Relaxed structures: amorphous Ge32As29Se39

A learned potential made each cell by melting and quenching, and DFT then relaxed it at 0 K.

A cell of the glass, with its volume free (As28Ge31Se38), relaxed in r2SCAN+rVV10:
97
Lattice="13.7881 0 0 0 13.7881 0 0 0 13.7881" pbc="T T T"
Ge 4.857 0.945 0.128
Ge 3.414 9.34 0.057
Ge 5.161 4.229 0.181
Se 0.192 2.195 0.587
Ge 11.519 13.151 0.635
Se 3.021 13.179 0.664
Ge 11.606 1.842 1.082
As 1.647 5.657 1.368
Se 13.052 6.389 1.693
Se 1.955 9.862 2.034
As 0.281 11.639 2.032
As 12.249 9.954 2.194
Ge 5.828 1.565 2.341
As 9.955 4.298 2.337
As 8.22 6.016 2.345
Ge 9.433 8.273 2.448
Se 8.212 1.228 2.531
As 10.579 11.735 2.472
Se 5.485 11.823 2.543
Se 5.39 3.892 2.567
Se 4.49 7.992 3.038
Ge 2.48 6.78 3.424
Ge 11.786 5.447 3.529
Se 12.352 1.379 3.587
Ge 3.754 10.268 3.901
Ge 4.851 13.747 3.906
Se 7.606 8.907 3.988
As 8.678 3.05 4.072
Ge 7.61 11.368 4.051
Se 2.5 0.091 4.302
Ge 11.645 12.951 4.324
Se 10.771 7.417 4.516
Ge 12.49 9.219 4.573
Se 3.01 4.821 4.783
Ge 0.7 7.823 4.786
As 13.256 4.239 5.117
Ge 10.585 1.971 5.214
As 6.217 5.434 5.524
Se 13.516 12.084 5.459
Se 10.006 13.569 5.959
Se 2.312 8.979 6.091
Se 6.104 10.894 6.095
Ge 5.216 13.121 6.246
As 8.549 5.721 6.433
As 13.705 6.229 6.476
As 5.43 7.614 6.507
Ge 11.946 10.576 6.701
As 2.732 13.498 6.697
As 11.7 3.426 6.905
Ge 8.585 10.465 6.943
As 2.249 5.533 6.955
As 7.753 7.929 7.345
Se 6.773 0.645 7.417
As 13.531 1.78 7.468
Se 3.517 1.869 7.568
As 5.435 4.525 7.762
Ge 1.644 3.315 7.923
Se 0.009 10.312 8.48
Se 3.741 10.479 8.465
As 7.824 4.652 8.575
Ge 2.075 8.664 8.556
As 4.934 6.733 8.848
Se 10.371 8.502 9.179
Se 8.452 11.166 9.319
As 10.748 6.104 9.351
Ge 7.184 13.152 9.411
As 13.265 6.36 9.556
As 7.32 6.877 9.612
Ge 12.647 8.713 9.813
Se 12.02 12.888 9.837
Ge 13.248 1.156 9.892
Se 8.54 1.242 10.071
Se 1.655 4.188 10.218
Se 5.295 2.888 10.476
Ge 4.366 10.722 10.696
As 5.137 13.044 10.886
Se 1.689 0.528 10.966
Ge 10.437 0.332 11.116
Ge 3.084 2.68 11.338
Se 11.786 2.32 11.394
Se 6.047 9.232 11.393
As 10.807 5.696 11.832
Se 2.355 10.331 11.89
As 13.141 6.479 12.102
Se 12.913 8.899 12.16
Se 8.575 3.757 12.499
Ge 6.442 2.63 12.637
Se 9.506 7.481 12.695
Se 6.163 12.575 12.994
Se 9.647 12.903 12.959
Se 5.738 6.404 13.277
Ge 1.045 0.197 13.428
Se 2.317 7.124 13.422
As 13.445 11.972 13.423
Ge 8.049 5.835 13.681
Ge 6.03 9.937 13.712
As 3.13 2.933 13.757

A cell of the glass, with its volume free (As30Ge33Se40), relaxed in r2SCAN+rVV10:
103
Lattice="14.199 0 0 0 14.199 0 0 0 14.199" pbc="T T T"
As 6.69 2.519 0.088
Ge 12.283 2.528 0.066
Ge 8.357 10.049 0.103
Se 5.25 13.452 0.09
Se 2.916 8.329 0.331
Se 13.837 6.522 0.398
Se 2.169 1.635 0.536
Ge 0.555 14.059 0.498
As 10.079 1.883 0.822
Se 8.592 12.299 0.898
As 7.158 4.702 1.079
Se 3.209 4.658 1.424
Se 10.796 6.007 1.416
Ge 3.878 0.453 1.69
Ge 9.459 4.091 1.762
Se 7.781 8.508 1.795
Se 2.562 11.242 1.844
As 11.769 11.478 1.768
Se 13.544 3.567 1.851
Ge 5.417 9.283 1.883
Ge 2.985 6.836 2.251
As 11.196 9.227 2.647
Se 13.73 13.881 2.703
As 13.505 9.964 2.813
Se 5.017 2.081 3.065
Ge 8.365 11.982 3.25
As 2.688 13.192 3.276
Ge 13.916 1.914 3.467
Se 0.952 6.678 3.505
Se 4.777 7.57 3.569
Se 6.235 10.94 3.843
Se 8.467 0.058 3.956
As 9.088 3.588 4.164
Ge 6.18 0.516 4.422
Ge 10.028 10.499 4.414
Ge 4.795 12.729 4.505
Se 1.562 2.55 4.815
Se 8.146 5.66 4.875
As 11.36 4.091 4.997
Ge 10.155 7.111 4.998
As 2.594 10.132 5.012
Ge 13.411 10.665 5.221
Se 12.224 1.805 5.295
Ge 1.352 8.03 5.387
Se 11.46 11.92 5.714
Se 8.815 9.027 5.782
Se 13.368 8.482 6.25
As 1.202 11.637 6.423
Se 6.112 1.616 6.525
As 4.505 9.553 6.475
Ge 0.066 2.583 6.751
Ge 4.848 11.928 6.868
Se 2.614 6.868 7.004
Ge 10.519 4.341 7.322
Se 7.187 12.059 7.384
Se 9.816 0.258 7.609
Se 10.61 6.637 7.619
As 2.893 0.844 7.751
Ge 7.465 0.166 7.857
Se 8.399 3.682 8.19
Ge 2.977 8.923 8.243
As 0.46 0.653 8.305
Se 3.008 4.226 8.347
As 0.919 10.314 8.548
Ge 0.629 4.244 8.731
As 3.789 12.999 8.856
Se 11.845 3.145 8.967
Ge 6.344 9.202 9.038
Ge 9.76 2.006 9.222
Se 14.153 6.416 9.337
Se 11.707 9.124 9.713
As 3.158 2.272 9.757
Ge 11.707 6.619 9.978
As 1.77 12.182 10.045
As 6.736 1.11 10.062
As 0.681 2.227 10.219
Se 4.202 8.547 10.239
Se 8.032 7.824 10.353
Ge 6.799 11.026 10.744
Ge 5.562 13.229 10.684
Se 9.096 11.656 10.796
Ge 9.799 9.39 11.038
As 8.934 0.743 11.186
As 6.72 4.842 11.38
As 9.129 4.519 11.757
Se 0.461 8.932 11.805
Se 2.482 5.47 11.922
Ge 5.97 7.385 12.148
As 2.977 11.4 12.113
Se 12.312 3.9 12.393
As 3.839 13.754 12.367
As 5.215 3.274 12.526
Ge 8.758 2.446 13
Se 6.307 10.15 13.005
Ge 1.353 7.132 13.117
Se 13.095 0.522 13.198
Ge 11.798 6.205 13.245
As 7.953 5.982 13.342
As 10.417 9.035 13.402
As 11.858 11.085 13.475
Ge 4.336 5.442 13.575
As 13.959 9.856 13.935
Ge 1.335 11.8 14.008

A cell of the glass, with its volume free (As28Ge31Se38), relaxed in r2SCAN+rVV10:
97
Lattice="13.5792 0 0 0 13.5792 0 0 0 13.5792" pbc="T T T"
Ge 8.141 6.739 0.04
Ge 2.744 9.924 0.231
As 5.905 12.174 0.311
Se 12.258 12.38 0.263
As 1.919 0.741 0.426
As 9.4 4.604 0.372
Se 6.209 3.391 0.509
Se 9.182 0.837 0.653
As 2.239 3.049 1.338
Se 3.394 6.727 1.436
Ge 3.808 13.002 1.38
Se 0.055 8.701 1.83
Ge 12.539 4.892 1.979
Ge 4.569 2.764 2.141
Se 12.199 2.558 2.305
Se 10.368 5.949 2.338
Se 7.105 7.134 2.256
Ge 5.032 8.966 2.317
Se 2.909 11.039 2.436
Se 10.381 9.433 2.814
Ge 1.686 7.347 2.901
Se 5.027 0.645 3.07
Se 6.801 10.771 3.092
Ge 8.172 8.975 3.535
Se 13.371 13.293 3.532
Se 8.606 2.794 3.582
Se 0.513 5.398 3.678
Se 9.658 12.993 3.942
Se 4.722 4.239 4.054
Ge 8.912 5.115 4.356
Ge 12.08 2.682 4.697
As 13.15 11.226 4.869
As 2.213 8.463 5.041
As 10.858 10.241 5.019
As 4.689 8.203 5.131
As 7.584 12.933 5.165
Ge 7.681 1.843 5.544
Ge 10.973 0.629 5.554
Se 11.129 4.715 5.619
Ge 0.669 0.411 5.714
Se 2.814 12.981 5.738
Se 12.376 8.416 5.835
As 0.63 2.846 5.942
Ge 5.428 2.936 5.922
Se 8.144 8.174 5.854
As 4.985 10.446 6.139
As 1.87 6.441 6.465
As 12.472 12.652 6.84
Ge 4.022 1.072 6.944
Ge 4.246 6.672 7.059
As 6.056 4.927 7.235
Ge 7.192 10.019 7.225
Se 8.581 11.957 7.166
Se 9.446 1.631 7.294
As 11.027 7.407 7.545
Ge 10.578 3.84 7.906
Se 1.333 10.135 8.13
As 12.913 2.807 8.174
Se 5.629 13.425 8.188
Ge 3.715 10.151 8.263
Ge 1.158 7.79 8.429
Se 2.568 2.009 8.532
Se 10.563 9.43 8.803
As 4.603 7.961 9.141
Se 8.606 6.281 9.186
Se 5.647 3.872 9.347
Se 2.577 4.992 9.446
As 12.652 6.948 9.41
Ge 0.157 4.717 9.555
As 4.241 12.166 9.71
As 6.969 9.754 9.813
As 0.04 12.909 9.814
Ge 2.332 0.235 10.169
Ge 12.047 1.278 10.152
As 2.588 7.255 10.339
Ge 8.988 8.387 10.318
Se 9.943 12.928 10.547
Ge 7.242 5.018 10.676
Ge 7.819 11.763 10.989
Se 8.599 3.211 11.525
Se 13.016 9.293 11.659
As 5.976 13.402 11.687
Ge 13.485 11.569 11.896
Ge 0.31 3.999 11.957
As 3.295 1.475 12.135
As 10.789 5.645 12.137
Se 6.185 6.456 12.242
Se 2.266 11.715 12.243
Se 12.696 2.043 12.419
As 2.72 3.851 12.595
As 10.033 8.05 12.602
Ge 7.314 1.599 12.918
Ge 10.099 12.652 12.926
Se 8.612 10.762 13.078
Ge 1.062 8.034 13.22
As 12.938 5.833 13.302
Se 5.185 9.899 13.275

A cell of the glass, with its volume free (As30Ge33Se40), relaxed in r2SCAN+rVV10:
103
Lattice="14.0392 0 0 0 14.0392 0 0 0 14.0392" pbc="T T T"
Se 6.408 0.587 0.112
As 6.858 10.377 0.088
Se 3.057 8.845 0.198
Ge 2.447 6.553 0.315
Ge 9.433 7.742 0.264
Ge 5.112 3.163 0.443
As 10.514 9.844 0.814
Se 3.181 12.83 0.803
Se 1.937 2.516 0.862
Se 7.195 8.172 1.012
Ge 8.667 0.929 1.102
Se 12.933 0.106 1.33
Se 4.463 5.697 1.37
Ge 1.236 9.848 1.384
Se 10.403 5.961 1.533
Ge 13.679 2.337 1.58
Ge 8.356 4.802 1.835
Ge 5.316 13.313 1.767
As 0.773 5.949 2.013
As 6.809 11.447 2.364
As 13.971 8.154 2.67
As 2.24 11.703 2.743
Se 8.688 12.947 2.681
Ge 5.224 2.764 3.011
Se 8.87 2.768 3.105
Ge 0.078 12.978 3.071
Ge 2.912 5.588 3.254
Se 12.276 11.493 3.447
Se 12.814 3.428 3.513
As 6.962 5.941 3.484
Se 5.032 0.465 3.791
Se 3.279 3.491 4.272
Se 8.788 9.191 4.345
As 7.019 3.657 4.502
Se 3.415 7.392 4.717
Se 0.865 0.433 4.75
Ge 1.168 8.207 4.832
As 8.906 6.756 4.869
Ge 12.973 1.766 5.24
Se 5.057 10.175 5.328
Ge 7.7 12.908 5.305
Ge 12.801 10.375 5.475
Se 11.099 0.407 5.593
As 11.875 8.065 5.604
Se 1.171 10.457 5.656
Ge 7.107 9.231 6.011
Se 7.747 1.118 6.216
Ge 1.11 4.847 6.159
Se 9.977 4.171 6.579
As 7.052 6.87 6.567
As 13.891 7.109 6.626
Ge 5.705 11.968 6.869
Ge 9.584 12.16 7
Se 3.659 0.97 7.102
Se 13.604 3.088 7.208
As 11.778 11.169 7.541
As 5.911 3.89 7.57
Ge 10.076 1.481 7.729
Ge 5.887 1.471 7.796
Ge 12.052 5.067 7.77
As 10.82 8.872 7.786
Se 7.666 10.591 7.923
Ge 2.154 7.658 8.127
Se 0.64 13.599 8.206
Ge 8.276 4.42 8.265
Se 1.929 5.225 8.433
Se 4.825 7.888 8.46
As 3.775 11.388 8.597
As 8.243 6.799 8.774
Ge 2.908 13.676 8.974
Se 9.527 13.359 9.107
As 12.484 8.544 9.618
Ge 11.736 0.699 9.765
As 4.993 4.14 9.802
As 1.536 10.689 9.802
Se 6.102 0.534 9.936
Ge 6.04 6.336 9.885
Se 8.731 2.905 10.078
As 13.533 12.996 10.223
Se 12.027 4.626 10.474
As 1.845 8.42 10.586
Ge 4.253 8.788 10.67
As 4.991 11.13 10.714
Se 0.903 2.446 10.873
As 11.43 10.34 10.938
Ge 6.493 2.632 11.221
Ge 11.554 6.872 11.182
As 9.071 9.603 11.237
As 2.951 13.962 11.449
As 2.797 11.538 11.808
As 9.208 7.23 11.899
As 0.602 0.309 11.959
Se 11.007 1.081 12.035
Se 5.652 7.363 12.002
Ge 10.332 3.455 12.079
Se 2.153 5.497 12.248
Ge 0.98 3.555 12.957
Se 12.984 7.292 13.088
Ge 12.251 9.553 13.144
As 9.073 11.042 13.293
Se 14.003 11.035 13.749
Se 12.836 3.788 13.921
Se 7.359 4.134 13.858

A cell of the glass, with its volume free (As28Ge31Se38), relaxed in r2SCAN+rVV10:
97
Lattice="13.6941 0 0 0 13.6941 0 0 0 13.6941" pbc="T T T"
Se 0.214 5.565 0.395
Se 4.48 7.797 0.424
As 11.077 8.336 0.54
Ge 3.142 9.762 0.886
As 9.82 13.501 0.934
Se 0.842 12.325 1.033
Ge 11.913 1.033 1.097
Se 4.149 4.398 1.132
Ge 13.372 7.698 1.326
Se 6.968 2.086 1.464
Se 7.94 6.796 1.491
As 10.243 6.303 1.771
Se 1.441 2.381 1.929
Se 11.223 3.15 1.939
Ge 13.434 4.041 2.169
Ge 0.128 0.401 2.484
Ge 5.767 3.734 2.704
Ge 10.707 9.473 2.675
Ge 4.91 7.431 2.758
Ge 3.727 10.619 3.145
Se 8.969 10.999 3.101
Se 3.845 12.986 3.34
Ge 6.781 5.881 3.388
Se 2.593 7.156 3.414
Se 5.775 9.491 3.576
Se 12.462 10.696 3.839
Ge 13.164 7.402 3.854
Se 10.659 7.378 4.011
As 13.457 5.046 4.422
Se 4.702 2.536 4.45
Ge 10.548 12 4.631
Se 7.35 13.495 4.622
Se 11.201 0.519 4.654
As 2.237 5.186 4.761
Se 8.684 3.27 4.857
Ge 0.103 0.069 5.111
Se 2.425 10.196 5.099
Ge 2.398 12.608 5.242
Ge 6.774 1.957 5.442
Se 1.171 2.222 5.628
As 7.253 6.816 5.63
Ge 13.476 9.082 5.818
As 5.275 5.459 6.32
Ge 8.505 4.9 6.597
As 1.713 6.646 6.704
As 6.41 10.658 6.794
Se 9.871 11.344 6.801
Ge 7.851 12.644 6.789
As 10.86 5.274 7.347
As 4.06 7.398 7.256
Se 13.077 12.81 7.314
As 11.282 2.818 7.431
As 3.467 13.34 7.394
Se 11.672 8.557 7.455
Ge 0.04 3.043 7.551
As 6.133 1.968 7.791
As 4.205 11.031 7.948
As 6.665 4.39 8.185
Se 8.102 0.702 8.418
Se 0.882 5.145 8.42
As 13.691 9.109 8.724
Ge 1.313 13.175 8.669
Ge 7.103 10.059 9.084
Se 0.847 1.756 9.445
As 6.717 7.656 9.47
Ge 3.226 2.898 9.678
As 4.277 7.02 9.674
Ge 10.425 5.475 9.816
Se 9.297 10.739 9.803
Ge 11.146 2.573 9.899
Se 5.482 11.579 10.023
Se 8.91 3.611 10.164
As 2.9 9.024 10.271
As 12.84 10.74 10.404
Se 4.045 0.668 10.494
As 1.4 11.796 10.79
As 13.033 8.282 10.917
Se 12.256 4.435 10.956
As 11.262 0.44 11.102
Se 9.919 7.365 11.182
Se 6.196 3.354 11.748
As 7.583 7.307 11.794
Ge 4.87 9.766 11.776
Se 2.449 3.596 11.939
As 1.557 7.704 11.871
Ge 8.769 11.253 12.071
Se 7.408 13.187 12.163
Ge 3.02 1.338 12.544
Ge 9.261 1.045 12.56
As 12.887 1.56 12.583
Ge 0.963 13.517 12.649
Ge 8.426 3.5 12.812
Se 7.714 9.365 13.099
Se 4.033 11.528 13.291
Se 10.816 11.709 13.297
Ge 5.037 2.506 13.624
As 0.922 9.361 13.609

A cell of the glass, with its volume free (As30Ge33Se40), relaxed in r2SCAN+rVV10:
103
Lattice="14.1445 0 0 0 14.1445 0 0 0 14.1445" pbc="T T T"
Ge 5.861 0.958 0.208
Se 11.698 2.286 0.35
Se 8.315 1.083 0.399
As 2.752 2.444 0.566
Se 12.13 8.762 0.618
Se 6.964 8.046 0.708
Ge 7.145 5.649 0.896
As 3.737 6.194 0.868
Ge 11.527 10.979 1.189
As 5.042 2.979 1.304
Ge 9.595 3.079 1.282
As 5.308 13.031 1.508
Se 13.959 5.073 1.675
Se 9.104 11.111 1.724
Ge 2.128 4.495 1.813
As 2.848 12.736 1.812
Ge 8.477 8.756 2.447
Ge 2.609 0.923 2.474
As 10.226 6.986 2.596
Se 1.342 8.459 2.593
Ge 13.161 8.898 2.783
Se 10.957 0.041 3.017
Se 12.876 11.262 3.107
As 6.813 4.783 3.161
As 4.69 6.09 3.201
Ge 4.869 8.639 3.233
Se 0.633 1.395 3.759
Ge 9.765 3.708 3.774
Ge 9.488 12.544 3.762
Ge 5.841 11.445 4.084
Ge 2.926 4.377 4.243
Se 4.24 1.031 4.271
As 8.753 5.914 4.307
Se 11.796 7.632 4.308
Se 7.133 9.115 4.413
Se 11.963 3.362 4.525
Se 7.451 13.281 4.576
Ge 1.517 7.802 4.892
Se 8.621 2.216 5.181
Ge 10.939 1.26 5.336
Se 1.03 5.593 5.301
Se 10.443 11.062 5.341
Ge 2.211 1.066 5.501
Se 3.803 8.207 5.571
As 3.124 10.625 5.801
Se 0.067 9.222 6.155
Se 5.474 4.077 6.55
Se 5.262 11.361 6.483
As 13.677 12.886 6.638
As 1.955 13.051 6.569
As 8.835 11.527 7.09
Se 1.876 2.849 7.158
As 13.156 1.015 7.458
As 9.207 4.99 7.651
Se 8.653 9.188 7.689
Se 4.822 0.652 7.785
Ge 1.687 10.095 7.84
Ge 6.761 5.137 8.209
Se 9.012 0.927 8.481
Ge 4.266 2.963 8.451
Se 5.888 7.348 8.539
As 10.926 11.864 8.454
As 13.616 11.361 8.633
Se 1.909 7.841 8.737
Ge 2.773 13.95 8.693
Ge 11.235 0.137 8.787
As 1.036 1.567 9.079
Se 13.665 4.952 9.116
As 10.331 6.677 9.105
Ge 8.97 3.18 9.312
As 5.755 12.223 9.586
Ge 3.894 7.322 9.884
Se 6.752 3.654 10.133
Ge 8.411 9.364 10.051
As 3.361 12.033 10.155
Ge 11.71 5.165 10.463
As 14.054 12.953 10.547
Ge 10.281 10.978 10.643
As 6.692 0.031 10.808
Se 3.264 5.177 10.81
Ge 6.25 10.178 10.917
As 12.088 0.311 11.05
Se 8.913 7.226 10.968
Se 10.537 3.177 11.082
Ge 0.894 5.142 11.069
Se 12.079 9.588 11.389
Se 4.548 8.665 11.746
As 4.809 0.961 12.081
As 10.298 12.992 12.094
Se 0.464 3.142 12.329
Se 0.178 7.007 12.323
Ge 13.372 11.382 12.311
Ge 3.846 12.867 12.438
As 12.126 6.161 12.695
Ge 7.781 13.256 12.868
Se 7.25 10.807 13.016
Se 1.16 10.672 13.463
As 5.269 4.753 13.731
As 1.742 13.037 13.736
Ge 13.045 4.154 13.841
As 12.003 12.821 13.835
Ge 4.881 11.161 14.025
Se 9.212 5.037 14.075
